Relaxed point defects in Ga27As26N (P1)

Each is one defect in a periodic cell, named by the atoms that it adds and removes. Nearby atoms may have rearranged, and its site needn't be the most stable one. Unless it was free, the lattice is the bulk crystal's, which may come from another functional.

Ge in place of one Ga atom (As52Ga53GeN2, atomic moments summing to 0.6 μB), loosely relaxed in HSE06:
108
Lattice="-13.7637 0.0011 0.0001 -5.7343 13.1321 0.0014 -1.1463 -5.314 -13.2642" pbc="T T T"
Ga -14.912 -5.288 -13.259
As -13.778 5.429 -12.867
As -6.894 5.425 -12.864
Ga -18.343 4.673 -12.766
Ga -11.467 4.682 -12.785
As -11.455 2.26 -12.379
As -4.578 2.258 -12.388
Ga -9.15 1.42 -12.276
Ga -16.052 1.43 -12.245
As -16.069 -0.95 -11.761
As -9.175 -0.952 -11.763
Ga -13.752 -1.754 -11.695
Ga -6.844 -1.742 -11.73
As -13.777 -4.176 -11.405
As -6.887 -4.167 -11.419
Ga -17.194 8.218 -11.301
Ga -10.31 8.21 -11.297
As -17.194 5.787 -10.916
As -10.314 5.775 -10.923
Ga -14.932 4.905 -10.761
Ga -8.053 4.894 -10.761
As -14.942 2.476 -10.36
As -8.069 2.46 -10.361
Ga -12.639 1.724 -10.292
Ga -5.748 1.727 -10.302
As -12.623 -0.656 -9.822
As -5.752 -0.659 -9.824
Ga -10.199 -1.291 -9.506
Ga -3.327 -1.289 -9.503
As -16.04 9.349 -9.436
As -9.164 9.35 -9.434
Ga -13.776 8.439 -9.323
Ga -6.904 8.431 -9.308
As -13.742 6.015 -8.957
As -6.871 6.005 -8.95
Ga -18.323 5.197 -8.834
Ga -11.435 5.193 -8.836
As -4.542 2.764 -8.45
As -11.42 2.756 -8.449
Ga -16.078 1.678 -8.289
Ga -9.194 1.67 -8.282
N -9.205 -0.36 -7.979
N -2.319 -0.349 -7.997
Ga -14.146 -1.027 -7.884
Ga -7.259 -1.026 -7.875
As -19.574 9.645 -7.511
As -12.692 9.648 -7.517
Ga -17.257 8.804 -7.399
Ga -10.369 8.816 -7.391
As -17.227 6.375 -7.011
As -10.351 6.382 -7.009
Ga -14.952 5.493 -6.91
Ga -8.075 5.498 -6.899
As -14.964 3.059 -6.532
As -8.083 3.06 -6.532
Ga -12.646 2.334 -6.379
Ga -5.761 2.341 -6.378
Ga -3.326 -0.78 -6.268
Ga -10.215 -0.782 -6.248
As -12.637 -0.084 -6.135
As -5.761 -0.078 -6.135
As -16.055 9.947 -5.615
As -9.168 9.955 -5.611
Ga -13.802 9.039 -5.444
Ga -6.92 9.035 -5.435
As -13.792 6.62 -5.06
As -6.905 6.615 -5.053
Ga -11.49 5.851 -4.923
Ga -4.593 5.851 -4.913
As -11.476 3.447 -4.534
As -4.592 3.442 -4.533
Ga -16.055 2.634 -4.395
Ga -9.173 2.64 -4.394
As -9.181 0.215 -4.2
As -2.293 0.209 -4.2
Ga -13.737 -0.567 -3.995
Ga -6.858 -0.556 -4
As -12.638 10.16 -3.6
As -5.753 10.153 -3.592
Ga -17.199 9.423 -3.494
Ga -10.318 9.445 -3.504
As -17.206 6.998 -3.087
As -10.318 7.017 -3.106
Ga -14.927 6.143 -2.964
Ga -8.03 6.147 -2.945
As -8.033 3.747 -2.526
As -14.923 3.751 -2.527
Ga -12.628 2.945 -2.449
Ga -5.726 2.945 -2.432
Ga -10.322 -0.26 -2.058
Ga -3.425 -0.26 -2.06
As -12.63 0.529 -2.108
As -5.737 0.523 -2.113
As -16.056 10.474 -1.612
As -9.17 10.474 -1.617
Ga -13.752 9.689 -1.487
Ga -6.872 9.67 -1.48
As -13.787 7.267 -1.101
As -6.883 7.259 -1.108
Ge -11.465 6.449 -0.981
Ga -4.574 6.479 -0.98
As -11.473 4.004 -0.554
As -4.578 4.063 -0.582
Ga -9.149 3.252 -0.397
Ga -2.283 3.254 -0.398
As -9.177 0.83 -0.165
As -2.296 0.829 -0.16
Ga -6.877 0.028 -0.003

Ge in place of one Ga atom (As52Ga53GeN2, charge -1), relaxed in HSE06:
108
Lattice="-13.7637 0.0011 0.0001 -5.7343 13.1321 0.0014 -1.1463 -5.314 -13.2642" pbc="T T T"
Ga -14.903 -5.31 -13.262
Ga -8.042 -5.311 -13.262
As -13.78 5.403 -12.873
As -6.907 5.402 -12.861
Ga -18.358 4.65 -12.766
Ga -11.441 4.655 -12.719
As -4.574 2.234 -12.387
Ga -9.143 1.386 -12.256
As -11.419 2.222 -12.326
Ga -16.048 1.393 -12.246
Ga -13.663 -1.75 -11.839
As -16.029 -0.986 -11.755
As -9.189 -0.991 -11.765
Ga -6.861 -1.758 -11.731
As -13.771 -4.172 -11.425
As -6.885 -4.184 -11.424
Ga -17.2 8.192 -11.313
Ga -10.299 8.222 -11.3
As -17.193 5.761 -10.919
As -10.295 5.806 -10.895
Ga -14.927 4.888 -10.769
Ga -8.052 4.88 -10.752
As -14.938 2.45 -10.356
Ga -12.63 1.69 -10.281
Ga -5.744 1.727 -10.299
As -8.063 2.443 -10.349
As -12.636 -0.696 -9.84
As -5.747 -0.662 -9.833
Ga -10.205 -1.302 -9.509
Ga -3.311 -1.301 -9.518
As -16.039 9.329 -9.442
As -9.148 9.343 -9.431
Ga -13.774 8.421 -9.327
Ga -6.885 8.422 -9.331
As -13.746 5.995 -8.956
As -6.864 5.995 -8.949
Ga -18.317 5.181 -8.837
Ga -11.433 5.179 -8.838
As -11.428 2.741 -8.432
As -4.533 2.746 -8.442
Ga -16.064 1.67 -8.282
Ga -9.198 1.661 -8.272
N -9.205 -0.374 -7.975
N -2.316 -0.363 -7.991
Ga -14.134 -1.046 -7.893
Ga -7.255 -1.039 -7.884
As -19.571 9.626 -7.516
As -12.694 9.632 -7.518
Ga -17.248 8.789 -7.403
Ga -10.372 8.789 -7.406
As -17.222 6.356 -7.013
As -10.351 6.354 -7.012
Ga -14.943 5.484 -6.898
Ga -8.072 5.479 -6.898
As -14.957 3.044 -6.518
As -8.078 3.04 -6.518
Ga -5.752 2.335 -6.365
Ga -3.322 -0.785 -6.267
Ga -12.632 2.331 -6.346
Ga -10.212 -0.796 -6.24
As -12.641 -0.095 -6.14
As -5.757 -0.087 -6.137
As -9.152 9.956 -5.658
As -16.054 9.93 -5.615
Ga -13.795 9.03 -5.433
Ga -6.917 9.012 -5.443
As -13.793 6.606 -5.049
As -6.907 6.591 -5.048
Ga -11.495 5.808 -4.925
Ga -4.596 5.843 -4.916
As -11.489 3.417 -4.486
As -4.589 3.435 -4.515
Ga -16.045 2.628 -4.372
Ga -9.176 2.64 -4.375
As -9.176 0.207 -4.196
As -2.296 0.197 -4.205
Ga -13.733 -0.572 -3.989
Ga -6.859 -0.595 -3.996
Ga -10.291 9.4 -3.55
As -12.637 10.128 -3.582
As -5.766 10.141 -3.599
Ga -17.216 9.405 -3.499
As -10.281 6.959 -3.169
As -17.218 6.98 -3.086
Ga -14.942 6.113 -2.955
Ga -8.023 6.104 -2.935
As -14.895 3.724 -2.513
As -8.051 3.715 -2.484
Ga -5.747 2.925 -2.421
Ga -12.551 2.994 -2.299
Ga -10.344 -0.257 -2.054
Ga -3.43 -0.296 -2.055
As -12.639 0.546 -2.109
As -5.741 0.498 -2.111
As -9.185 10.44 -1.614
As -16.11 10.488 -1.621
Ga -13.832 9.649 -1.477
Ga -6.888 9.655 -1.483
Ge -11.462 7.87 -1.201
As -13.838 7.222 -1.104
As -6.894 7.245 -1.102
Ga -4.589 6.464 -0.976
As -4.584 4.046 -0.579
As -11.461 4.343 -0.606
Ga -9.309 3.265 -0.387
Ga -2.281 3.253 -0.394
As -9.186 0.829 -0.17
As -2.293 0.82 -0.169

Mo in place of one Ga atom (As52Ga53MoN2, charge +3), loosely relaxed in r2SCAN:
108
Lattice="-13.7637 0.0011 0.0001 -5.7343 13.1321 0.0014 -1.1463 -5.314 -13.2642" pbc="T T T"
As -13.781 5.415 -12.869
As -6.887 5.415 -12.876
Ga -18.338 4.675 -12.771
Ga -11.472 4.678 -12.783
As -11.461 2.268 -12.378
As -4.59 2.261 -12.395
Ga -16.048 1.421 -12.26
Ga -9.198 1.384 -12.298
Ga -6.835 -1.771 -11.753
As -16.056 -0.954 -11.769
As -9.16 -0.976 -11.779
Ga -13.743 -1.76 -11.749
As -13.776 -4.18 -11.423
As -6.894 -4.187 -11.429
Ga -17.202 8.208 -11.319
Ga -10.311 8.232 -11.314
As -17.192 5.782 -10.923
As -10.317 5.788 -10.933
Ga -14.933 4.907 -10.767
Ga -8.041 4.977 -10.775
Ga -12.665 1.672 -10.353
Ga -5.688 1.689 -10.303
As -14.95 2.474 -10.345
As -8.101 2.478 -10.286
As -5.735 -0.685 -9.851
As -12.648 -0.679 -9.828
Ga -10.243 -1.347 -9.568
Ga -3.306 -1.309 -9.522
As -16.049 9.316 -9.437
As -9.16 9.344 -9.447
Ga -13.773 8.441 -9.337
Ga -6.899 8.453 -9.329
As -13.764 6.011 -8.95
As -6.844 6.015 -8.943
Ga -18.294 5.214 -8.835
Ga -11.44 5.291 -8.844
As -11.323 2.759 -8.451
As -4.539 2.777 -8.46
Ga -16.072 1.642 -8.282
Mo -9.194 1.617 -8.283
N -2.326 -0.38 -7.984
N -9.224 -0.322 -7.986
Ga -14.154 -1.058 -7.877
Ga -7.173 -1.064 -7.878
As -19.577 9.628 -7.508
As -12.7 9.622 -7.51
Ga -17.26 8.804 -7.394
Ga -10.357 8.834 -7.405
As -17.232 6.381 -6.994
As -10.357 6.394 -6.98
Ga -14.954 5.508 -6.891
Ga -8.067 5.577 -6.896
As -8.118 3.048 -6.608
As -14.963 3.062 -6.56
Ga -5.713 2.308 -6.385
Ga -12.667 2.299 -6.309
Ga -10.257 -0.809 -6.191
Ga -3.319 -0.807 -6.244
As -12.661 -0.107 -6.129
As -5.741 -0.094 -6.119
As -16.059 9.925 -5.606
As -9.175 9.931 -5.595
Ga -13.802 9.034 -5.424
Ga -6.924 9.033 -5.433
As -13.805 6.619 -5.045
As -6.91 6.614 -5.024
Ga -11.499 5.873 -4.891
Ga -4.6 5.852 -4.907
As -4.599 3.444 -4.542
As -11.469 3.461 -4.54
Ga -16.045 2.622 -4.402
Ga -9.189 2.615 -4.349
As -9.176 0.199 -4.192
As -2.302 0.203 -4.202
Ga -13.758 -0.581 -3.977
Ga -6.852 -0.585 -3.987
As -12.641 10.146 -3.586
As -5.76 10.142 -3.588
Ga -17.21 9.413 -3.479
Ga -10.328 9.416 -3.482
As -17.206 6.989 -3.093
As -10.322 6.996 -3.081
Ga -14.928 6.148 -2.934
Ga -8.052 6.148 -2.921
As -14.927 3.749 -2.53
As -8.017 3.746 -2.53
Ga -12.629 2.933 -2.432
Ga -5.717 2.932 -2.436
Ga -3.438 -0.277 -2.058
As -12.626 0.516 -2.115
As -5.74 0.516 -2.118
Ga -10.324 -0.271 -2.043
As -16.053 10.465 -1.614
As -9.174 10.464 -1.613
Ga -13.761 9.659 -1.478
Ga -6.884 9.661 -1.48
As -13.774 7.254 -1.09
As -6.876 7.254 -1.08
Ga -11.474 6.467 -0.986
Ga -4.572 6.465 -0.99
As -11.467 4.06 -0.589
As -4.576 4.058 -0.594
Ga -9.177 3.239 -0.418
Ga -2.282 3.244 -0.401
As -9.169 0.821 -0.167
As -2.294 0.82 -0.175
Ga -13.768 0.022 -0.005
Ga -6.878 0.009 -0.012

Mo in place of one Ga atom (As52Ga53MoN2, charge +1, atomic moments summing to 1.7 μB), loosely relaxed in r2SCAN:
108
Lattice="-13.7637 0.0011 0.0001 -5.7343 13.1321 0.0014 -1.1463 -5.314 -13.2642" pbc="T T T"
As -13.781 5.418 -12.869
As -6.892 5.416 -12.869
Ga -18.343 4.661 -12.769
Ga -11.47 4.667 -12.779
As -11.474 2.255 -12.399
As -4.59 2.25 -12.384
Ga -16.048 1.434 -12.254
Ga -9.19 1.428 -12.268
As -9.176 -0.955 -11.779
As -16.055 -0.948 -11.766
Ga -6.851 -1.754 -11.739
Ga -13.736 -1.75 -11.74
As -13.773 -4.175 -11.425
As -6.896 -4.177 -11.426
Ga -17.201 8.198 -11.32
Ga -10.315 8.222 -11.312
As -17.195 5.775 -10.919
As -10.321 5.788 -10.931
Ga -14.934 4.899 -10.764
Ga -8.053 4.943 -10.765
Ga -12.628 1.721 -10.325
Ga -5.731 1.726 -10.287
As -14.941 2.469 -10.348
As -8.077 2.48 -10.335
As -12.643 -0.66 -9.835
As -5.737 -0.665 -9.845
Ga -10.243 -1.358 -9.561
Ga -3.31 -1.299 -9.518
As -16.047 9.307 -9.44
As -9.158 9.345 -9.446
Ga -13.771 8.43 -9.332
Ga -6.894 8.447 -9.328
As -13.755 6.007 -8.953
As -6.854 6.018 -8.95
Ga -18.309 5.198 -8.832
Ga -11.435 5.245 -8.84
As -11.393 2.773 -8.455
As -4.521 2.762 -8.451
Mo -9.187 1.565 -8.261
Ga -16.065 1.664 -8.279
N -9.215 -0.398 -7.983
N -2.319 -0.37 -7.983
Ga -7.182 -1.081 -7.878
Ga -14.137 -1.036 -7.88
As -19.574 9.64 -7.512
As -12.688 9.613 -7.507
Ga -17.261 8.796 -7.396
Ga -10.354 8.813 -7.401
As -17.23 6.373 -7.001
As -10.355 6.388 -6.992
Ga -14.95 5.5 -6.894
Ga -8.072 5.547 -6.901
As -8.083 3.072 -6.554
As -14.947 3.057 -6.541
Ga -12.63 2.334 -6.36
Ga -5.741 2.328 -6.39
Ga -10.251 -0.83 -6.196
Ga -3.321 -0.794 -6.247
As -12.649 -0.087 -6.127
As -5.745 -0.087 -6.124
As -16.059 9.908 -5.602
As -9.173 9.94 -5.605
Ga -13.797 9.025 -5.424
Ga -6.922 9.033 -5.438
As -13.796 6.611 -5.045
As -6.91 6.615 -5.038
Ga -4.602 5.847 -4.911
Ga -11.489 5.851 -4.903
As -11.481 3.443 -4.521
As -4.593 3.437 -4.539
Ga -16.045 2.634 -4.399
Ga -9.187 2.637 -4.386
As -9.18 0.209 -4.198
As -2.298 0.21 -4.203
Ga -13.747 -0.575 -3.987
Ga -6.857 -0.576 -3.992
As -5.76 10.146 -3.592
As -12.638 10.151 -3.588
Ga -17.212 9.404 -3.48
Ga -10.323 9.412 -3.49
As -17.209 6.981 -3.093
As -10.327 6.99 -3.093
Ga -14.928 6.147 -2.936
Ga -8.049 6.15 -2.931
As -14.926 3.746 -2.522
As -8.026 3.745 -2.532
Ga -12.627 2.94 -2.427
Ga -5.726 2.941 -2.437
Ga -10.322 -0.275 -2.052
Ga -3.437 -0.274 -2.059
As -12.626 0.518 -2.113
As -5.742 0.519 -2.116
As -16.058 10.463 -1.613
As -9.176 10.466 -1.616
Ga -13.762 9.656 -1.478
Ga -6.882 9.659 -1.479
As -13.776 7.25 -1.094
As -6.883 7.251 -1.088
Ga -11.472 6.474 -0.992
Ga -4.578 6.472 -0.984
As -11.472 4.063 -0.586
As -4.586 4.059 -0.585
Ga -9.177 3.251 -0.416
Ga -2.288 3.255 -0.396
As -9.176 0.828 -0.172
As -2.296 0.829 -0.173
Ga -13.768 0.02 -0.003
Ga -6.884 0.014 -0.008

Mo in place of one Ga atom (As52Ga53MoN2, charge -1, atomic moments summing to 1.6 μB), loosely relaxed in r2SCAN:
108
Lattice="-13.7637 0.0011 0.0001 -5.7343 13.1321 0.0014 -1.1463 -5.314 -13.2642" pbc="T T T"
As -13.778 5.42 -12.867
As -6.896 5.429 -12.875
Ga -18.353 4.659 -12.774
Ga -11.46 4.665 -12.762
As -11.466 2.253 -12.385
As -4.59 2.25 -12.376
Ga -16.048 1.442 -12.253
Ga -9.162 1.457 -12.227
As -16.053 -0.946 -11.772
As -9.175 -0.948 -11.784
Ga -13.733 -1.742 -11.739
Ga -6.85 -1.744 -11.732
As -13.772 -4.172 -11.424
As -6.894 -4.169 -11.421
Ga -17.2 8.193 -11.308
Ga -10.316 8.213 -11.305
As -17.203 5.769 -10.924
As -10.309 5.788 -10.919
Ga -14.937 4.9 -10.756
Ga -8.048 4.884 -10.77
As -14.936 2.469 -10.35
Ga -12.597 1.767 -10.265
Ga -5.791 1.758 -10.292
As -8.123 2.478 -10.273
As -12.657 -0.644 -9.84
As -5.728 -0.648 -9.845
Ga -10.254 -1.348 -9.567
Ga -3.316 -1.293 -9.52
As -16.055 9.309 -9.444
As -9.157 9.345 -9.442
Ga -13.779 8.427 -9.326
Ga -6.893 8.436 -9.325
As -13.744 6.003 -8.952
As -6.872 6.015 -8.955
Ga -18.331 5.195 -8.836
Ga -11.434 5.163 -8.836
As -11.276 2.735 -8.451
As -4.539 2.76 -8.451
Ga -16.083 1.682 -8.282
Mo -9.149 1.36 -8.23
N -9.197 -0.603 -7.959
N -2.33 -0.358 -7.983
Ga -7.173 -1.088 -7.88
Ga -14.145 -1.021 -7.88
As -19.578 9.65 -7.516
As -12.673 9.604 -7.51
Ga -17.259 8.808 -7.389
Ga -10.356 8.785 -7.396
As -17.241 6.378 -7.007
As -10.345 6.37 -7.009
Ga -14.962 5.498 -6.904
Ga -8.064 5.495 -6.884
As -8.125 3.051 -6.612
As -14.949 3.059 -6.542
Ga -12.606 2.369 -6.436
Ga -5.795 2.36 -6.392
Ga -10.265 -0.804 -6.204
Ga -3.331 -0.782 -6.244
As -12.668 -0.062 -6.129
As -5.743 -0.072 -6.127
As -16.065 9.925 -5.589
As -9.172 9.942 -5.611
Ga -13.803 9.03 -5.433
Ga -6.914 9.042 -5.434
As -13.797 6.61 -5.051
As -6.908 6.629 -5.04
Ga -11.482 5.845 -4.917
Ga -4.606 5.851 -4.91
As -11.477 3.436 -4.541
As -4.596 3.439 -4.542
Ga -16.051 2.646 -4.405
Ga -9.163 2.655 -4.437
As -9.183 0.222 -4.194
As -2.304 0.22 -4.194
Ga -6.863 -0.566 -3.999
Ga -13.747 -0.55 -3.993
As -12.637 10.156 -3.592
As -5.755 10.166 -3.59
Ga -17.21 9.404 -3.481
Ga -10.32 9.413 -3.493
As -17.209 6.982 -3.089
As -10.321 6.988 -3.099
Ga -14.924 6.152 -2.94
Ga -8.035 6.154 -2.93
As -14.922 3.75 -2.524
As -8.036 3.746 -2.538
Ga -5.733 2.949 -2.443
Ga -12.613 2.955 -2.444
Ga -10.314 -0.263 -2.055
Ga -3.441 -0.269 -2.052
As -12.621 0.534 -2.114
As -5.747 0.523 -2.112
As -16.059 10.47 -1.612
As -9.177 10.469 -1.613
Ga -13.763 9.662 -1.479
Ga -6.877 9.664 -1.481
As -13.769 7.254 -1.095
As -6.884 7.256 -1.08
Ga -11.457 6.489 -0.984
Ga -4.578 6.481 -0.978
As -11.469 4.071 -0.589
As -4.59 4.064 -0.588
Ga -9.169 3.263 -0.414
Ga -2.292 3.263 -0.402
As -9.183 0.835 -0.164
As -2.298 0.837 -0.169
Ga -13.764 0.026 -0.007
Ga -6.889 0.019 0

Mo in place of one Ga atom (As52Ga53MoN2, charge -3), loosely relaxed in r2SCAN:
108
Lattice="-13.7637 0.0011 0.0001 -5.7343 13.1321 0.0014 -1.1463 -5.314 -13.2642" pbc="T T T"
Ga -8.034 -5.285 -13.223
Ga -6.884 7.819 -13.233
As -13.777 5.421 -12.853
Ga -18.357 4.671 -12.756
As -6.92 5.396 -12.845
Ga -11.465 4.634 -12.739
As -11.473 2.219 -12.374
As -4.594 2.263 -12.379
Ga -16.061 1.442 -12.253
Ga -9.14 1.456 -12.235
As -9.169 -0.956 -11.886
Ga -13.768 -1.757 -11.77
As -16.067 -0.955 -11.801
Ga -6.852 -1.744 -11.744
As -13.778 -4.182 -11.399
As -6.875 -4.169 -11.389
Ga -10.305 8.179 -11.27
Ga -17.181 8.239 -11.229
As -10.309 5.739 -10.888
As -17.211 5.797 -10.901
Ga -8.059 4.769 -10.727
Ga -14.947 4.92 -10.736
As -14.956 2.482 -10.352
Ga -12.632 1.735 -10.253
Ga -5.811 1.76 -10.302
As -8.164 2.359 -10.203
As -12.751 -0.67 -9.87
As -5.644 -0.646 -9.904
Ga -10.274 -1.063 -9.65
As -10.314 -3.657 -9.456
Ga -3.293 -1.307 -9.533
As -9.142 9.327 -9.419
Ga -6.89 8.4 -9.3
Ga -13.797 8.507 -9.282
As -13.739 6.038 -8.943
As -6.882 5.969 -8.943
Ga -11.447 5.061 -8.802
Ga -18.326 5.208 -8.806
As -11.281 2.612 -8.43
As -4.57 2.763 -8.442
Ga -16.111 1.69 -8.284
Mo -9.182 0.941 -8.181
N -2.349 -0.355 -7.976
Ga -14.177 -1.029 -7.876
N -9.03 -0.885 -7.935
Ga -7.002 -0.933 -7.889
As -19.579 9.645 -7.508
As -12.611 9.683 -7.506
Ga -10.356 8.754 -7.377
Ga -17.208 8.92 -7.384
As -10.336 6.327 -7.009
As -17.238 6.456 -7.008
Ga -8.079 5.357 -6.886
Ga -14.978 5.534 -6.907
As -8.183 2.895 -6.668
As -14.979 3.088 -6.548
Ga -12.656 2.348 -6.436
Ga -5.831 2.355 -6.378
Ga -3.3 -0.785 -6.209
Ga -10.289 -0.454 -6.206
As -12.78 -0.065 -6.084
As -5.657 -0.056 -6.042
As -9.161 9.927 -5.598
As -16.065 10.108 -5.592
Ga -13.828 9.125 -5.465
Ga -6.914 9.012 -5.433
As -6.922 6.588 -5.068
As -13.802 6.673 -5.07
Ga -11.497 5.843 -4.922
Ga -4.601 5.869 -4.918
As -11.494 3.424 -4.551
Ga -9.153 2.655 -4.456
As -4.602 3.453 -4.55
Ga -16.064 2.647 -4.41
As -9.185 0.249 -4.067
As -2.321 0.221 -4.142
Ga -6.871 -0.546 -3.956
Ga -13.788 -0.558 -3.95
As -12.636 10.171 -3.578
As -5.76 10.151 -3.584
Ga -17.181 9.448 -3.514
Ga -10.323 9.414 -3.483
As -17.199 7.013 -3.106
As -10.324 6.984 -3.099
Ga -14.917 6.167 -2.96
Ga -8.032 6.153 -2.944
As -8.041 3.749 -2.576
As -14.921 3.754 -2.537
Ga -12.617 2.936 -2.45
Ga -5.738 2.971 -2.449
As -12.627 0.511 -2.079
As -5.76 0.546 -2.073
Ga -10.301 -0.253 -1.973
Ga -3.466 -0.261 -2.015
As -16.063 10.475 -1.589
As -9.187 10.468 -1.593
Ga -13.764 9.668 -1.469
Ga -6.88 9.657 -1.481
As -13.771 7.253 -1.094
As -6.889 7.257 -1.099
Ga -11.459 6.474 -0.983
Ga -4.574 6.506 -0.995
As -11.463 4.051 -0.601
As -4.594 4.084 -0.6
Ga -9.151 3.253 -0.465
Ga -2.309 3.266 -0.421
As -9.183 0.84 -0.101
As -2.299 0.835 -0.139

Mo in place of one Ga atom (As52Ga53MoN2, charge -2, atomic moments summing to 0.9 μB), loosely relaxed in r2SCAN:
108
Lattice="-13.7637 0.0011 0.0001 -5.7343 13.1321 0.0014 -1.1463 -5.314 -13.2642" pbc="T T T"
Ga -8.035 -5.287 -13.242
Ga -1.151 -5.293 -13.248
As -13.783 5.422 -12.858
As -6.912 5.42 -12.856
Ga -18.36 4.672 -12.75
Ga -11.468 4.651 -12.743
As -11.475 2.237 -12.368
As -4.614 2.262 -12.359
Ga -16.073 1.443 -12.245
Ga -9.153 1.459 -12.236
As -9.173 -0.947 -11.86
Ga -13.75 -1.745 -11.751
As -16.059 -0.951 -11.788
Ga -6.855 -1.742 -11.744
As -13.777 -4.172 -11.405
As -6.884 -4.166 -11.402
Ga -10.311 8.199 -11.278
Ga -17.187 8.237 -11.249
As -17.208 5.797 -10.901
As -10.324 5.768 -10.892
Ga -8.067 4.84 -10.748
Ga -14.949 4.904 -10.746
Ga -5.823 1.754 -10.272
As -14.952 2.472 -10.35
Ga -12.622 1.742 -10.249
As -8.17 2.433 -10.231
As -5.676 -0.656 -9.874
As -12.709 -0.663 -9.849
Ga -10.237 -1.146 -9.619
Ga -3.299 -1.3 -9.528
As -10.303 -3.703 -9.443
As -9.144 9.335 -9.422
Ga -6.888 8.417 -9.306
Ga -13.794 8.454 -9.307
As -13.748 6.01 -8.948
As -6.88 5.991 -8.946
Ga -11.445 5.097 -8.809
Ga -18.329 5.211 -8.812
As -11.286 2.665 -8.434
As -4.562 2.766 -8.437
Ga -16.102 1.685 -8.282
Mo -9.167 1.072 -8.198
N -8.963 -0.785 -7.962
N -2.345 -0.356 -7.977
Ga -6.992 -1.125 -7.868
Ga -14.167 -1.025 -7.876
As -19.581 9.649 -7.508
As -12.618 9.577 -7.496
Ga -10.33 8.739 -7.378
Ga -17.226 8.888 -7.384
As -10.337 6.33 -7.002
As -17.237 6.437 -7.005
Ga -8.074 5.413 -6.884
Ga -14.976 5.519 -6.903
As -8.177 2.964 -6.651
As -14.973 3.077 -6.546
Ga -5.831 2.34 -6.389
Ga -12.645 2.351 -6.435
Ga -3.307 -0.786 -6.218
Ga -10.264 -0.554 -6.211
As -12.747 -0.064 -6.098
As -5.687 -0.079 -6.08
As -9.162 9.93 -5.6
As -16.055 10.062 -5.6
Ga -6.91 9.026 -5.429
Ga -13.825 9.08 -5.438
As -13.805 6.643 -5.056
As -6.919 6.606 -5.055
Ga -11.494 5.843 -4.914
Ga -4.605 5.863 -4.915
As -4.613 3.444 -4.554
As -11.494 3.427 -4.546
Ga -16.068 2.646 -4.413
Ga -9.165 2.65 -4.443
As -2.32 0.222 -4.158
As -9.188 0.24 -4.097
Ga -13.778 -0.553 -3.963
Ga -6.873 -0.556 -3.973
As -12.637 10.164 -3.579
As -5.756 10.16 -3.582
Ga -17.187 9.443 -3.506
Ga -10.321 9.415 -3.483
As -17.207 7.008 -3.099
As -10.334 6.989 -3.092
Ga -14.93 6.159 -2.948
Ga -8.042 6.162 -2.937
As -8.044 3.756 -2.568
As -14.932 3.752 -2.534
Ga -12.624 2.945 -2.447
Ga -5.743 2.965 -2.448
As -12.627 0.523 -2.091
As -5.759 0.54 -2.091
Ga -10.311 -0.256 -1.986
Ga -3.46 -0.259 -2.025
As -16.066 10.473 -1.589
As -9.188 10.473 -1.595
Ga -13.768 9.664 -1.47
Ga -6.882 9.667 -1.478
As -13.782 7.251 -1.088
As -6.89 7.265 -1.091
Ga -11.466 6.485 -0.973
Ga -4.58 6.503 -0.985
As -11.474 4.062 -0.597
As -4.594 4.08 -0.599
Ga -9.166 3.261 -0.454
Ga -2.305 3.267 -0.412
As -9.182 0.844 -0.116
As -2.303 0.839 -0.144
